Relaxed structures from a DFT study of the gas-phase ligand exchange ZrCl4 + Al(C2H5)3 → Zr(C2H5)Cl3 + Al(C2H5)2Cl

They can include metastable forms and fragments. Learned potentials proposed many of the starting structures.

A free molecule (2 C, 3 Cl, 5 H and 1 Zr atoms, singlet), relaxed in ωB97X-D3(BJ):
11
pbc="F F F"
Zr 1.128 0.253 0.819
C -0.463 -0.915 -0.039
H -1.198 -1.294 0.687
H -0.094 -1.757 -0.646
C -0.979 0.261 -0.88
H -1.98 0.593 -0.569
H -0.351 1.189 -0.801
H -0.985 0.045 -1.957
Cl 2.224 -1.186 2.285
Cl 0.126 1.985 2.034
Cl 2.573 0.827 -0.932

The products' complex (1 Al, 6 C, 4 Cl, 15 H and 1 Zr atoms, singlet), relaxed in ωB97X-D3(BJ):
27
pbc="F F F"
Zr -1.612 1.807 0.849
Cl 0.947 1.99 0.612
Cl -3.831 1.878 0.111
Cl -1.501 3.884 1.922
Cl -1.162 0.233 -1.121
Al 1.091 0.123 -0.697
C 1.362 -1.412 0.47
H 2.434 -1.476 0.734
H 0.837 -1.244 1.427
C 0.897 -2.734 -0.162
H -0.18 -2.712 -0.404
H 1.429 -2.945 -1.105
H 1.061 -3.6 0.501
C -1.76 0.424 2.498
H -0.759 0.399 2.972
H -2.433 0.928 3.219
C -2.267 -0.98 2.148
H -3.252 -0.939 1.657
H -2.373 -1.606 3.049
H -1.58 -1.504 1.465
C 2.021 0.593 -2.338
H 1.962 -0.269 -3.029
H 3.097 0.702 -2.106
C 1.5 1.861 -3.032
H 1.58 2.743 -2.375
H 2.056 2.094 -3.955
H 0.438 1.763 -3.309

An intermediate (1 Al, 6 C, 4 Cl, 15 H and 1 Zr atoms, singlet), relaxed in ωB97X-D3(BJ):
27
pbc="F F F"
Zr -2.288 -0.582 0.938
Cl -4.061 0.945 0.885
Cl -3.367 -2.624 0.557
Cl -1.793 -0.722 3.229
Cl -1.909 -0.309 -1.644
Al -0.033 0.083 -0.479
C 1.548 0.489 -1.528
H 1.264 1.219 -2.307
H 2.296 1.005 -0.899
C 2.168 -0.756 -2.183
H 3.039 -0.508 -2.811
H 1.442 -1.279 -2.828
H 2.512 -1.485 -1.43
C 0.017 -1.657 0.555
H 0.314 -2.241 -0.339
H -0.684 -2.358 1.042
C 1.227 -1.446 1.485
H 0.921 -0.961 2.423
H 1.717 -2.398 1.742
H 2.001 -0.808 1.022
C -0.731 1.493 0.785
H -1.391 1.521 1.67
H 0.263 1.617 1.261
C -1.053 2.704 -0.107
H -0.977 3.654 0.445
H -0.367 2.776 -0.969
H -2.072 2.628 -0.512

An intermediate (1 Al, 6 C, 4 Cl, 15 H and 1 Zr atoms, singlet), relaxed in ωB97X-D3(BJ):
27
pbc="F F F"
Zr -1.305 2.258 -0.883
Cl -1.623 4.425 -0.054
Cl -0.542 2.226 -3.067
Cl 1.085 2.523 0.036
Cl -3.596 1.867 -1.3
Al 0.94 0.266 -0.011
C -1.172 0.175 0.151
H -0.86 -0.852 0.413
H -1.932 -0.049 -0.622
C -1.804 0.822 1.397
H -1.98 1.924 1.335
H -2.79 0.404 1.642
H -1.127 0.714 2.256
C 1.591 -0.373 1.721
H 1.278 0.292 2.545
H 2.694 -0.296 1.696
C 1.188 -1.825 2.024
H 1.483 -2.511 1.21
H 0.095 -1.932 2.149
H 1.645 -2.213 2.95
C 1.499 -0.502 -1.72
H 2.449 -1.04 -1.548
H 1.74 0.302 -2.437
C 0.471 -1.46 -2.345
H 0.84 -1.93 -3.271
H -0.464 -0.936 -2.609
H 0.199 -2.281 -1.658
